Relaxed structures from a DFT study of these cases:
- bis(ethylcyclopentadienyl)ruthenium adsorbed on a full inhibitor layer of trimethylamine (bound by NMe3 → C3H8N* + ½ H2; 3.2 per nm²) on bare Ru(0001)
- the reaction Ru(EtCp)2 → C14H17Ru* + H* (by C-H scission; Ru(EtCp)2 = bis(ethylcyclopentadienyl)ruthenium) at a full inhibitor layer of trimethylamine (bound by NMe3 → C3H8N* + ½ H2; 3.2 per nm²) on bare Ru(0001)
- bis(ethylcyclopentadienyl)ruthenium adsorbed on a full inhibitor layer of trimethylamine (bound by NMe3 → C3H8N* + ½ H2; 3.2 per nm²), less one molecule per cell, on bare Ru(0001)
- the reaction Ru(EtCp)2 → C14H17Ru* + H* (by C-H scission; Ru(EtCp)2 = bis(ethylcyclopentadienyl)ruthenium) at a full inhibitor layer of trimethylamine (bound by NMe3 → C3H8N* + ½ H2; 3.2 per nm²), less one molecule per cell, on bare Ru(0001)

They can include metastable forms and reference structures, such as a clean host or a free molecule. Learned potentials proposed many of the starting structures, and made any amorphous part.

A slab (C29H58N5Ru101), relaxed in r2SCAN+rVV10 with the first 50 atoms held:
193
Lattice="13.485 0 0 -6.7425 11.6784 0 0 0 30" pbc="T T F"
Ru 0 1.557 6
Ru 2.697 1.557 6
Ru 5.394 1.557 6
Ru 8.091 1.557 6
Ru 10.788 1.557 6
Ru -1.349 3.893 6
Ru 1.348 3.893 6
Ru 4.045 3.893 6
Ru 6.742 3.893 6
Ru 9.439 3.893 6
Ru -2.697 6.229 6
Ru 0 6.229 6
Ru 2.697 6.229 6
Ru 5.394 6.229 6
Ru 8.091 6.229 6
Ru -4.046 8.564 6
Ru -1.349 8.564 6
Ru 1.348 8.564 6
Ru 4.045 8.564 6
Ru 6.742 8.564 6
Ru -5.394 10.9 6
Ru -2.697 10.9 6
Ru 0 10.9 6
Ru 2.697 10.9 6
Ru 5.394 10.9 6
Ru 1.348 0.779 8.126
Ru 4.045 0.779 8.126
Ru 6.742 0.779 8.126
Ru 9.439 0.779 8.126
Ru 12.136 0.779 8.126
Ru 0 3.114 8.126
Ru 2.697 3.114 8.126
Ru 5.394 3.114 8.126
Ru 8.091 3.114 8.126
Ru 10.788 3.114 8.126
Ru -1.349 5.45 8.126
Ru 1.348 5.45 8.126
Ru 4.045 5.45 8.126
Ru 6.742 5.45 8.126
Ru 9.439 5.45 8.126
Ru -2.697 7.786 8.126
Ru 0 7.786 8.126
Ru 2.697 7.786 8.126
Ru 5.394 7.786 8.126
Ru 8.091 7.786 8.126
Ru -4.046 10.121 8.126
Ru -1.349 10.121 8.126
Ru 1.348 10.121 8.126
Ru 4.045 10.121 8.126
Ru 6.742 10.121 8.126
Ru -0.012 1.554 10.238
Ru 5.395 1.555 10.24
Ru 8.097 1.565 10.241
Ru 10.782 1.557 10.24
Ru 4.042 3.883 10.245
Ru 6.747 3.893 10.227
Ru 9.438 3.893 10.244
Ru -2.696 6.236 10.242
Ru 8.093 6.219 10.243
Ru -4.039 8.564 10.242
Ru -1.342 8.563 10.237
Ru 1.342 8.572 10.245
Ru -5.395 10.885 10.241
Ru 5.395 10.906 10.247
Ru 2.7 1.563 10.257
Ru -1.353 3.887 10.256
Ru 1.352 3.886 10.257
Ru -0.003 6.238 10.262
Ru 2.698 6.226 10.266
Ru 5.394 6.236 10.252
Ru 4.053 8.56 10.251
Ru 6.731 8.557 10.264
Ru -2.7 10.891 10.256
Ru 0.002 10.904 10.257
Ru 2.694 10.907 10.26
Ru 4.053 0.735 12.277
Ru 1.329 0.786 12.298
Ru 6.755 0.792 12.32
Ru 8.057 3.085 12.331
Ru 10.829 3.109 12.279
Ru -0.025 3.159 12.293
Ru 5.352 3.169 12.319
Ru -1.321 5.424 12.282
Ru 1.323 5.427 12.284
Ru 4.061 5.435 12.332
Ru 9.457 5.42 12.34
Ru 6.748 5.464 12.272
Ru 2.686 7.797 12.324
Ru 5.387 7.758 12.298
Ru 8.1 7.785 12.307
Ru -1.388 10.132 12.286
Ru 4.061 10.123 12.275
Ru 6.722 10.101 12.331
Ru -4.007 10.151 12.284
Ru 9.452 0.774 12.362
Ru 12.211 0.783 12.355
Ru 2.69 3.094 12.36
Ru -2.774 7.792 12.352
Ru -0.033 7.776 12.359
Ru 1.369 10.058 12.35
C -0.151 0.4 14.149
C 7.754 2.031 14.145
C -3.932 7.427 14.129
C 1.661 8.903 14.14
H 0.95 0.716 14.206
H 6.917 1.24 14.195
C 4.562 3.9 14.171
H 8.441 7.72 14.185
H 2.459 8.059 14.168
H 4.274 5.003 14.259
H 10.149 3.039 14.447
H 4.371 1.301 14.518
N 8.985 1.297 14.536
N 3.327 3.139 14.504
N 9.582 5.988 14.503
N 0.393 8.223 14.521
H 4.489 10.602 14.505
N 6.587 10.631 14.483
H -1.821 6.004 14.589
H -0.689 10.036 14.562
H 7.522 5.811 14.787
H 2.137 4.796 14.881
H 1.286 6.39 14.935
H -4.837 10.447 14.858
H -0.568 0.999 14.979
H 7.421 2.702 14.959
H 5.313 3.812 14.979
H -3.538 8.051 14.95
H 2.047 9.491 14.986
C 9.968 2.199 15.133
C 5.329 10.246 15.124
H 1.172 11.288 15.122
C 3.676 1.872 15.152
C -2.664 5.701 15.221
C -0.526 9.149 15.19
H 5.278 9.163 15.229
H 2.778 1.282 15.326
H 10.901 1.667 15.312
C 8.443 5.605 15.341
C 2.418 3.877 15.39
H -2.577 4.641 15.445
C 0.643 7.107 15.44
H -1.479 8.652 15.363
C -5.787 10.251 15.366
C 8.674 0.267 15.533
H 1.513 3.287 15.554
H 8.49 4.541 15.561
H 7.625 9.188 15.6
H -0.29 6.617 15.705
H 2.826 11.37 15.771
H 5.857 6.166 15.912
H 3.294 6.857 15.881
H 4.183 2.068 16.11
H 9.582 2.606 16.082
H 5.248 10.719 16.115
H -2.635 6.279 16.159
H -0.097 9.476 16.151
H 2.909 4.114 16.343
H 8.448 6.178 16.281
H -5.834 10.831 16.299
H 1.13 7.473 16.355
H 8.295 0.743 16.451
C 5.393 6.84 16.614
C 4.018 7.21 16.597
H 7.014 4.34 17.493
C 6.025 7.536 17.689
C 3.797 8.136 17.662
H 6.599 2.683 17.927
H 2.858 8.608 17.914
H 4.308 3.362 17.988
H 7.067 7.476 17.968
C 7.159 3.565 18.247
H 8.216 3.293 18.269
C 5.037 8.337 18.354
H 6.411 10.757 18.41
Ru 4.473 6.244 18.506
H 4.683 11.102 18.497
H 2.039 4.625 18.707
C 4.213 4.09 18.779
C 5.533 10.705 19.057
C 3.011 4.761 19.156
C 5.268 9.266 19.503
C 6.692 4.059 19.612
C 5.276 4.543 19.623
H 5.706 11.356 19.916
H 7.341 4.868 19.957
H 6.113 8.9 20.092
C 3.32 5.631 20.247
H 4.395 9.242 20.163
H 6.795 3.25 20.346
C 4.713 5.496 20.533
H 2.623 6.271 20.765
H 5.256 6.018 21.307

A slab (C29H58N5Ru101), relaxed in r2SCAN+rVV10 with the first 50 atoms held:
193
Lattice="13.485 0 0 -6.7425 11.6784 0 0 0 30" pbc="T T F"
Ru 0 1.557 6
Ru 2.697 1.557 6
Ru 5.394 1.557 6
Ru 8.091 1.557 6
Ru 10.788 1.557 6
Ru -1.349 3.893 6
Ru 1.348 3.893 6
Ru 4.045 3.893 6
Ru 6.742 3.893 6
Ru 9.439 3.893 6
Ru -2.697 6.229 6
Ru 0 6.229 6
Ru 2.697 6.229 6
Ru 5.394 6.229 6
Ru 8.091 6.229 6
Ru -4.046 8.564 6
Ru -1.349 8.564 6
Ru 1.348 8.564 6
Ru 4.045 8.564 6
Ru 6.742 8.564 6
Ru -5.394 10.9 6
Ru -2.697 10.9 6
Ru 0 10.9 6
Ru 2.697 10.9 6
Ru 5.394 10.9 6
Ru 1.348 0.779 8.126
Ru 4.045 0.779 8.126
Ru 6.742 0.779 8.126
Ru 9.439 0.779 8.126
Ru 12.136 0.779 8.126
Ru 0 3.114 8.126
Ru 2.697 3.114 8.126
Ru 5.394 3.114 8.126
Ru 8.091 3.114 8.126
Ru 10.788 3.114 8.126
Ru -1.349 5.45 8.126
Ru 1.348 5.45 8.126
Ru 4.045 5.45 8.126
Ru 6.742 5.45 8.126
Ru 9.439 5.45 8.126
Ru -2.697 7.786 8.126
Ru 0 7.786 8.126
Ru 2.697 7.786 8.126
Ru 5.394 7.786 8.126
Ru 8.091 7.786 8.126
Ru -4.046 10.121 8.126
Ru -1.349 10.121 8.126
Ru 1.348 10.121 8.126
Ru 4.045 10.121 8.126
Ru 6.742 10.121 8.126
Ru -0.012 1.554 10.239
Ru 5.395 1.554 10.239
Ru 8.097 1.565 10.239
Ru 10.783 1.557 10.24
Ru 4.041 3.883 10.246
Ru 6.747 3.893 10.227
Ru 9.438 3.894 10.244
Ru -2.697 6.236 10.242
Ru 8.093 6.219 10.243
Ru -4.038 8.565 10.242
Ru -1.342 8.564 10.237
Ru 1.342 8.572 10.244
Ru -5.395 10.886 10.242
Ru 5.395 10.906 10.247
Ru 2.699 1.565 10.259
Ru -1.352 3.887 10.256
Ru 1.352 3.885 10.259
Ru -0.003 6.237 10.261
Ru 2.699 6.225 10.267
Ru 5.393 6.236 10.252
Ru 4.054 8.56 10.251
Ru 6.731 8.558 10.264
Ru -2.7 10.891 10.256
Ru 0.002 10.903 10.257
Ru 2.694 10.907 10.26
Ru 4.052 0.735 12.277
Ru 1.328 0.787 12.299
Ru 6.756 0.79 12.318
Ru 8.056 3.086 12.329
Ru 10.829 3.11 12.278
Ru -0.024 3.159 12.295
Ru 5.354 3.167 12.315
Ru -1.322 5.424 12.282
Ru 1.324 5.425 12.285
Ru 4.061 5.435 12.332
Ru 9.453 5.42 12.34
Ru 6.748 5.465 12.272
Ru 2.69 7.796 12.323
Ru 5.386 7.758 12.299
Ru 8.1 7.787 12.305
Ru -1.387 10.132 12.287
Ru 4.061 10.123 12.274
Ru 6.721 10.101 12.334
Ru -4.007 10.151 12.284
Ru 9.452 0.775 12.36
Ru 12.209 0.782 12.356
Ru 2.689 3.099 12.368
Ru -2.774 7.791 12.353
Ru -0.032 7.777 12.355
Ru 1.371 10.054 12.353
C 7.749 2.03 14.141
C -3.938 7.429 14.128
C 1.67 8.885 14.141
C -0.155 0.401 14.152
H 0.944 0.718 14.209
H 6.914 1.236 14.191
C 4.589 3.875 14.18
H 8.439 7.734 14.183
H 2.475 8.046 14.174
H 4.312 4.977 14.27
H 10.138 3.05 14.446
H 4.364 1.268 14.484
N 8.984 1.302 14.527
N 3.349 3.125 14.517
N 9.562 5.99 14.503
N 0.401 8.198 14.509
H 4.488 10.602 14.513
N 6.585 10.632 14.489
H -1.843 5.978 14.59
H -0.684 10.007 14.584
H 7.495 5.854 14.794
H 1.308 6.365 14.879
H -3.539 8.05 14.948
H -4.84 10.466 14.874
H -0.575 1.002 14.978
H 7.414 2.7 14.955
H 5.347 3.771 14.981
H 2.239 4.817 14.982
H 2.045 9.475 14.99
C 3.681 1.838 15.133
C 9.961 2.206 15.128
C 5.328 10.246 15.132
H 1.187 11.278 15.097
C -2.689 5.695 15.226
C -0.515 9.112 15.199
H 5.277 9.162 15.234
H 2.775 1.259 15.301
H 10.897 1.678 15.304
C 8.416 5.62 15.338
C 2.478 3.861 15.44
C 0.647 7.057 15.397
H -1.466 8.612 15.371
C -5.791 10.254 15.374
C 8.686 0.258 15.511
H -2.616 4.637 15.463
H 8.442 4.552 15.547
H 1.55 3.306 15.59
H -0.284 6.547 15.629
H 7.63 9.188 15.594
H 2.848 11.368 15.729
H 4.196 2.004 16.092
H 9.574 2.607 16.08
H 5.764 6.081 16.077
H 5.248 10.715 16.126
H -2.653 6.282 16.158
H -0.079 9.424 16.162
H 8.44 6.182 16.284
H 3.234 6.908 16.278
H 1.111 7.401 16.332
H -5.851 10.82 16.316
H 8.315 0.714 16.442
H 2.989 4.026 16.4
C 5.416 6.864 16.734
C 4.063 7.305 16.843
H 2.612 9.93 17.445
H 7.437 2.809 17.616
C 6.203 7.641 17.64
H 5.009 3.206 17.709
H 7.14 4.554 17.695
H 7.265 7.548 17.811
C 3.997 8.361 17.812
H 1.905 8.481 18.12
C 7.052 3.615 18.244
C 2.776 9.14 18.189
C 5.331 8.566 18.298
C 5.598 3.36 18.618
H 2.817 4.324 18.784
Ru 4.712 6.537 18.767
H 7.69 3.681 19.128
H 5.628 9.28 19.051
H 5.525 2.427 19.191
C 4.963 4.464 19.404
C 3.57 4.801 19.395
C 2.838 9.765 19.577
H 3.643 10.5 19.647
H 1.904 10.276 19.814
C 5.601 5.339 20.346
C 3.349 5.869 20.319
H 3.018 8.999 20.334
H 2.402 6.344 20.528
H 6.655 5.357 20.578
C 4.609 6.204 20.907
H 4.784 6.98 21.637

A slab (C15H40N5Ru100), relaxed in r2SCAN+rVV10 with the first 50 atoms held:
160
Lattice="13.485 0 0 -6.7425 11.6784 0 0 0 25" pbc="T T F"
Ru 0 1.557 6
Ru 2.697 1.557 6
Ru 5.394 1.557 6
Ru 8.091 1.557 6
Ru 10.788 1.557 6
Ru -1.349 3.893 6
Ru 1.348 3.893 6
Ru 4.045 3.893 6
Ru 6.742 3.893 6
Ru 9.439 3.893 6
Ru -2.697 6.229 6
Ru 0 6.229 6
Ru 2.697 6.229 6
Ru 5.394 6.229 6
Ru 8.091 6.229 6
Ru -4.046 8.564 6
Ru -1.349 8.564 6
Ru 1.348 8.564 6
Ru 4.045 8.564 6
Ru 6.742 8.564 6
Ru -5.394 10.9 6
Ru -2.697 10.9 6
Ru 0 10.9 6
Ru 2.697 10.9 6
Ru 5.394 10.9 6
Ru 1.348 0.779 8.126
Ru 4.045 0.779 8.126
Ru 6.742 0.779 8.126
Ru 9.439 0.779 8.126
Ru 12.136 0.779 8.126
Ru 0 3.114 8.126
Ru 2.697 3.114 8.126
Ru 5.394 3.114 8.126
Ru 8.091 3.114 8.126
Ru 10.788 3.114 8.126
Ru -1.349 5.45 8.126
Ru 1.348 5.45 8.126
Ru 4.045 5.45 8.126
Ru 6.742 5.45 8.126
Ru 9.439 5.45 8.126
Ru -2.697 7.786 8.126
Ru 0 7.786 8.126
Ru 2.697 7.786 8.126
Ru 5.394 7.786 8.126
Ru 8.091 7.786 8.126
Ru -4.046 10.121 8.126
Ru -1.349 10.121 8.126
Ru 1.348 10.121 8.126
Ru 4.045 10.121 8.126
Ru 6.742 10.121 8.126
Ru 0.012 1.554 10.242
Ru 2.693 1.562 10.233
Ru 5.395 1.556 10.24
Ru 8.096 1.561 10.241
Ru 4.043 3.884 10.243
Ru 6.748 3.894 10.226
Ru 9.439 3.892 10.246
Ru -2.7 6.236 10.245
Ru 8.091 6.219 10.244
Ru -4.04 8.562 10.241
Ru -1.345 8.563 10.238
Ru 1.339 8.573 10.244
Ru -5.397 10.9 10.243
Ru 5.392 10.891 10.242
Ru 10.776 1.555 10.264
Ru -1.353 3.887 10.254
Ru 1.351 3.883 10.256
Ru -0.006 6.238 10.261
Ru 2.696 6.224 10.265
Ru 5.39 6.235 10.254
Ru 4.052 8.563 10.251
Ru 6.724 8.557 10.267
Ru -2.7 10.894 10.259
Ru 0 10.902 10.258
Ru 2.693 10.903 10.255
Ru 4.031 0.74 12.275
Ru 6.742 0.785 12.318
Ru 12.16 0.801 12.304
Ru 8.051 3.083 12.333
Ru 10.817 3.123 12.277
Ru -0.019 3.16 12.293
Ru 5.35 3.166 12.309
Ru -1.327 5.42 12.286
Ru 1.319 5.423 12.281
Ru 4.054 5.427 12.334
Ru 9.441 5.42 12.346
Ru 6.744 5.464 12.273
Ru 2.69 7.798 12.32
Ru 5.378 7.767 12.302
Ru 8.094 7.786 12.298
Ru -1.39 10.129 12.288
Ru 4.059 10.119 12.277
Ru 6.733 10.1 12.34
Ru -4.009 10.152 12.281
Ru 1.28 0.763 12.358
Ru 9.435 0.77 12.369
Ru 2.678 3.087 12.363
Ru -2.779 7.791 12.357
Ru -0.033 7.773 12.356
Ru 1.37 10.054 12.355
C 0.111 0.415 14.141
C 7.736 2.024 14.145
C -3.947 7.424 14.127
C 1.676 8.876 14.134
H 12.506 0.774 14.196
H 6.896 1.238 14.197
C 4.577 3.866 14.176
H 8.432 7.736 14.176
H 2.492 8.048 14.166
H 4.292 4.965 14.275
H 4.388 1.26 14.444
N 8.966 1.291 14.539
H 10.129 3.033 14.473
N 3.343 3.101 14.503
N 9.534 5.989 14.514
N 0.422 8.171 14.517
N 6.809 10.65 14.503
H -1.868 5.986 14.615
H -0.689 9.959 14.617
H -4.583 10.487 14.678
H 4.724 10.582 14.727
H 7.454 5.875 14.816
H 1.35 6.342 14.836
H -3.542 8.045 14.944
H 0.543 1.014 14.961
H 7.406 2.703 14.954
H 5.336 3.762 14.972
H 2.243 4.786 15.025
H 2.047 9.476 14.977
C 3.688 1.807 15.097
H 1.159 11.268 15.091
H 2.787 1.214 15.24
C 9.933 2.195 15.156
C -2.718 5.692 15.241
C -0.495 9.067 15.226
C -5.485 10.285 15.271
C 5.62 10.279 15.281
H 10.864 1.667 15.361
C 2.464 3.808 15.44
C 8.379 5.644 15.355
C 0.713 7.029 15.39
H -1.436 8.551 15.41
H 5.595 9.194 15.398
C 8.657 0.243 15.517
H 1.529 3.256 15.548
H -2.644 4.631 15.467
H 7.958 9.228 15.527
H 8.397 4.578 15.578
H -0.204 6.516 15.669
H 2.814 11.346 15.74
H 4.195 1.961 16.063
H 9.526 2.601 16.097
H -2.69 6.269 16.18
H -0.051 9.381 16.184
H -5.441 10.879 16.197
H 8.412 6.219 16.294
H 1.234 7.37 16.297
H 5.635 10.769 16.267
H 8.278 0.698 16.444
H 2.953 3.917 16.419

A slab (C29H58N5Ru101), relaxed in r2SCAN+rVV10 with the first 50 atoms held:
193
Lattice="13.485 0 0 -6.7425 11.6784 0 0 0 30" pbc="T T F"
Ru 0 1.557 6
Ru 2.697 1.557 6
Ru 5.394 1.557 6
Ru 8.091 1.557 6
Ru 10.788 1.557 6
Ru -1.349 3.893 6
Ru 1.348 3.893 6
Ru 4.045 3.893 6
Ru 6.742 3.893 6
Ru 9.439 3.893 6
Ru -2.697 6.229 6
Ru 0 6.229 6
Ru 2.697 6.229 6
Ru 5.394 6.229 6
Ru 8.091 6.229 6
Ru -4.046 8.564 6
Ru -1.349 8.564 6
Ru 1.348 8.564 6
Ru 4.045 8.564 6
Ru 6.742 8.564 6
Ru -5.394 10.9 6
Ru -2.697 10.9 6
Ru 0 10.9 6
Ru 2.697 10.9 6
Ru 5.394 10.9 6
Ru 1.348 0.779 8.126
Ru 4.045 0.779 8.126
Ru 6.742 0.779 8.126
Ru 9.439 0.779 8.126
Ru 12.136 0.779 8.126
Ru 0 3.114 8.126
Ru 2.697 3.114 8.126
Ru 5.394 3.114 8.126
Ru 8.091 3.114 8.126
Ru 10.788 3.114 8.126
Ru -1.349 5.45 8.126
Ru 1.348 5.45 8.126
Ru 4.045 5.45 8.126
Ru 6.742 5.45 8.126
Ru 9.439 5.45 8.126
Ru -2.697 7.786 8.126
Ru 0 7.786 8.126
Ru 2.697 7.786 8.126
Ru 5.394 7.786 8.126
Ru 8.091 7.786 8.126
Ru -4.046 10.121 8.126
Ru -1.349 10.121 8.126
Ru 1.348 10.121 8.126
Ru 4.045 10.121 8.126
Ru 6.742 10.121 8.126
Ru 0.015 1.561 10.231
Ru 2.696 1.56 10.223
Ru 5.403 1.559 10.236
Ru 8.097 1.571 10.243
Ru 1.349 3.881 10.247
Ru 4.043 3.881 10.24
Ru 6.755 3.894 10.247
Ru 9.44 3.893 10.249
Ru -2.699 6.237 10.239
Ru 2.7 6.235 10.242
Ru 8.095 6.22 10.247
Ru 1.356 8.545 10.242
Ru -4.038 8.56 10.249
Ru -1.34 8.564 10.235
Ru 4.044 8.568 10.242
Ru -5.398 10.902 10.246
Ru 5.39 10.886 10.24
Ru 10.777 1.555 10.262
Ru -1.351 3.885 10.253
Ru -0.002 6.233 10.252
Ru 5.381 6.244 10.261
Ru 6.726 8.561 10.284
Ru -2.695 10.89 10.253
Ru -0.01 10.912 10.26
Ru 2.705 10.907 10.254
Ru 4.036 0.737 12.268
Ru 1.288 0.771 12.334
Ru 6.74 0.801 12.321
Ru 12.168 0.805 12.297
Ru 2.676 3.073 12.348
Ru 10.819 3.115 12.273
Ru -0.011 3.161 12.286
Ru 5.348 3.156 12.308
Ru -1.329 5.421 12.273
Ru 1.335 5.433 12.269
Ru 4.008 5.41 12.297
Ru 6.737 5.451 12.282
Ru -2.765 7.806 12.348
Ru -0.024 7.763 12.349
Ru 8.123 7.794 12.285
Ru -4.01 10.149 12.277
Ru -1.395 10.132 12.284
Ru 1.332 10.104 12.282
Ru 6.748 10.12 12.348
Ru 4.061 10.175 12.301
Ru 9.45 0.759 12.366
Ru 8.071 3.079 12.351
Ru 9.467 5.414 12.352
Ru 5.429 7.71 12.432
Ru 2.609 7.825 12.407
H 4.105 8.594 13.256
C 0.186 0.478 14.134
C 1.703 8.72 14.132
H 1.431 9.84 14.115
H 12.581 0.837 14.177
H 6.916 1.268 14.223
C 7.784 2.014 14.163
C 4.546 3.813 14.166
H 4.208 4.89 14.227
C -3.814 7.389 14.17
H 8.569 7.633 14.239
H 4.427 1.209 14.399
H -1.629 6.096 14.383
H 10.218 2.938 14.504
N 3.332 3.023 14.49
H 6.176 5.991 14.491
N 9.771 5.95 14.52
C 5.801 7.037 14.468
N 0.456 8.032 14.539
N 6.872 10.727 14.532
N 8.988 1.237 14.56
H -4.514 10.559 14.627
H 1.56 6.303 14.725
H 6.642 7.649 14.81
H -0.721 9.765 14.769
H 0.606 1.093 14.95
H 4.804 10.677 14.853
H 7.496 2.726 14.954
H 5.281 3.761 14.987
H 2.119 4.632 15.008
H -3.396 8.02 14.974
H 2.412 8.741 14.975
C 3.712 1.729 15.061
C -2.387 5.679 15.065
H 2.829 1.112 15.205
C 9.994 2.1 15.178
H -2.222 4.611 15.191
H 7.785 5.703 15.169
C -5.395 10.348 15.25
H 1.055 11.314 15.195
H 3.894 6.402 15.317
C 0.842 6.862 15.326
H 4.169 8.104 15.34
C -0.426 8.883 15.349
H 10.905 1.533 15.365
C 2.447 3.697 15.447
C 5.724 10.47 15.41
C 8.792 5.542 15.532
C 4.675 7.145 15.496
H 8.062 9.286 15.487
C 8.652 0.204 15.55
H 1.566 3.078 15.627
H -0.012 6.235 15.562
H -1.326 8.328 15.611
H 5.726 9.432 15.726
H 2.759 11.213 15.697
H 8.92 4.484 15.754
H 4.227 1.88 16.022
H -2.275 6.186 16.038
H 9.614 2.502 16.13
H -5.312 10.922 16.186
H 1.33 7.187 16.258
H 0.091 9.197 16.268
H 5.778 11.116 16.3
H 2.976 3.891 16.392
H 8.39 0.676 16.507
H 8.939 6.126 16.452
H 6.595 3.535 16.557
C 5.045 7.134 16.954
H 7.175 7.821 17.058
C 6.48 3.739 17.609
C 6.253 7.594 17.571
H 3.076 6.61 17.872
H 4.37 3.106 18.032
C 4.092 6.95 18.01
H 8.489 4.542 18.199
C 5.305 3.513 18.388
Ru 5.786 5.64 18.433
C 7.482 4.271 18.477
C 6.036 7.722 18.979
C 4.69 7.326 19.25
C 5.569 3.899 19.741
H 6.76 8.058 19.707
C 6.922 4.368 19.787
H 4.209 7.317 20.216
H 3.608 3.956 20.538
H 7.432 4.741 20.662
C 4.622 3.746 20.89
H 4.622 2.694 21.203
H 5.001 5.673 21.8
C 4.951 4.622 22.091
H 5.914 4.351 22.527
H 4.196 4.515 22.87

A slab (C29H58N5Ru101), relaxed in r2SCAN+rVV10 with the first 50 atoms held:
193
Lattice="13.485 0 0 -6.7425 11.6784 0 0 0 30" pbc="T T F"
Ru 0 1.557 6
Ru 2.697 1.557 6
Ru 5.394 1.557 6
Ru 8.091 1.557 6
Ru 10.788 1.557 6
Ru -1.349 3.893 6
Ru 1.348 3.893 6
Ru 4.045 3.893 6
Ru 6.742 3.893 6
Ru 9.439 3.893 6
Ru -2.697 6.229 6
Ru 0 6.229 6
Ru 2.697 6.229 6
Ru 5.394 6.229 6
Ru 8.091 6.229 6
Ru -4.046 8.564 6
Ru -1.349 8.564 6
Ru 1.348 8.564 6
Ru 4.045 8.564 6
Ru 6.742 8.564 6
Ru -5.394 10.9 6
Ru -2.697 10.9 6
Ru 0 10.9 6
Ru 2.697 10.9 6
Ru 5.394 10.9 6
Ru 1.348 0.779 8.126
Ru 4.045 0.779 8.126
Ru 6.742 0.779 8.126
Ru 9.439 0.779 8.126
Ru 12.136 0.779 8.126
Ru 0 3.114 8.126
Ru 2.697 3.114 8.126
Ru 5.394 3.114 8.126
Ru 8.091 3.114 8.126
Ru 10.788 3.114 8.126
Ru -1.349 5.45 8.126
Ru 1.348 5.45 8.126
Ru 4.045 5.45 8.126
Ru 6.742 5.45 8.126
Ru 9.439 5.45 8.126
Ru -2.697 7.786 8.126
Ru 0 7.786 8.126
Ru 2.697 7.786 8.126
Ru 5.394 7.786 8.126
Ru 8.091 7.786 8.126
Ru -4.046 10.121 8.126
Ru -1.349 10.121 8.126
Ru 1.348 10.121 8.126
Ru 4.045 10.121 8.126
Ru 6.742 10.121 8.126
Ru 0.015 1.555 10.23
Ru 2.701 1.56 10.224
Ru 5.401 1.554 10.236
Ru 8.099 1.569 10.244
Ru 1.351 3.881 10.246
Ru 4.046 3.883 10.239
Ru 6.756 3.893 10.245
Ru 9.443 3.891 10.247
Ru -2.696 6.237 10.24
Ru 2.7 6.225 10.25
Ru 8.094 6.22 10.245
Ru -1.339 8.565 10.235
Ru 1.337 8.573 10.237
Ru 4.051 8.575 10.243
Ru -5.4 10.894 10.246
Ru 2.692 10.908 10.242
Ru 10.782 1.552 10.265
Ru -1.351 3.887 10.252
Ru -0.005 6.235 10.256
Ru 5.385 6.243 10.252
Ru -4.039 8.558 10.251
Ru 6.725 8.563 10.296
Ru -2.698 10.889 10.257
Ru -0.002 10.908 10.254
Ru 5.389 10.882 10.253
Ru 4.043 0.737 12.269
Ru 1.297 0.778 12.326
Ru 6.75 0.788 12.32
Ru 12.176 0.818 12.304
Ru 2.68 3.079 12.345
Ru 8.069 3.083 12.343
Ru 10.821 3.116 12.274
Ru -0.014 3.158 12.281
Ru 5.349 3.153 12.308
Ru -1.321 5.422 12.279
Ru 1.33 5.422 12.272
Ru 4.024 5.405 12.298
Ru 6.748 5.448 12.276
Ru -2.76 7.802 12.347
Ru 2.663 7.79 12.291
Ru 8.134 7.786 12.291
Ru -1.381 10.13 12.286
Ru 1.369 10.057 12.338
Ru 4.038 10.142 12.297
Ru -4.007 10.15 12.284
Ru 9.449 0.756 12.365
Ru 9.469 5.413 12.351
Ru 5.394 7.702 12.442
Ru -0.017 7.77 12.352
Ru 6.765 10.131 12.395
H 5.304 9.288 13.293
C 7.777 2.019 14.15
H 2.471 8.069 14.12
C 1.671 8.908 14.113
C 0.245 0.545 14.151
H 12.634 0.882 14.188
H 6.922 1.254 14.212
C 4.539 3.857 14.152
H 4.219 4.943 14.223
C -3.821 7.391 14.164
H 8.561 7.645 14.231
H -1.637 6.069 14.432
H 4.378 1.256 14.45
N 8.994 1.265 14.545
H 10.182 2.993 14.495
N 3.317 3.085 14.49
N 9.754 5.953 14.521
C 5.735 7.089 14.507
N 0.431 8.198 14.528
H 6.072 6.041 14.579
H -0.713 9.97 14.589
H -4.424 10.639 14.612
N 6.96 10.809 14.585
H 6.59 7.696 14.823
H 0.661 1.193 14.944
H 7.473 2.722 14.945
H 2.11 4.722 14.917
H 1.417 6.409 14.908
H 5.283 3.797 14.965
H -3.406 8.02 14.972
H 2.075 9.49 14.955
H 4.906 10.793 14.989
C 3.684 1.808 15.107
C -2.419 5.684 15.105
H 7.749 5.708 15.092
H 1.154 11.265 15.102
C 9.983 2.144 15.165
C -0.493 9.099 15.222
H 2.794 1.209 15.278
H 10.909 1.598 15.343
H -2.268 4.618 15.263
H 4.137 8.254 15.336
C -5.285 10.434 15.265
C 2.427 3.806 15.409
H 3.807 6.549 15.359
C 0.769 7.1 15.442
H -1.421 8.573 15.439
C 8.66 0.229 15.528
C 8.74 5.554 15.502
C 4.607 7.279 15.518
H -5.309 9.373 15.508
C 5.841 10.574 15.508
H 1.539 3.203 15.608
H 8.86 4.499 15.742
H -0.126 6.575 15.767
H 5.836 9.537 15.832
H 2.806 11.319 15.763
H 4.211 1.985 16.058
H 9.598 2.531 16.123
H -2.328 6.215 16.068
H -0.042 9.452 16.163
H -5.168 11.012 16.196
H 2.948 4.044 16.348
H 1.297 7.5 16.32
H 8.281 0.698 16.449
H 8.846 6.15 16.42
H 5.944 11.224 16.391
H 6.504 3.63 16.576
C 4.989 7.279 16.974
H 7.144 7.887 17.031
C 6.377 3.838 17.627
C 6.226 7.696 17.565
H 3.023 6.829 17.934
H 4.25 3.247 18.023
C 4.053 7.132 18.048
H 8.396 4.591 18.242
C 5.188 3.637 18.39
Ru 5.715 5.76 18.449
C 7.38 4.346 18.507
C 6.041 7.84 18.975
C 4.688 7.492 19.274
C 5.444 4.013 19.747
H 6.789 8.161 19.684
C 6.805 4.452 19.81
H 4.226 7.51 20.25
H 3.476 4.123 20.518
H 7.314 4.809 20.693
C 4.479 3.877 20.881
H 4.44 2.822 21.182
H 4.909 5.781 21.82
C 4.817 4.73 22.097
H 5.763 4.421 22.547
H 4.045 4.641 22.862
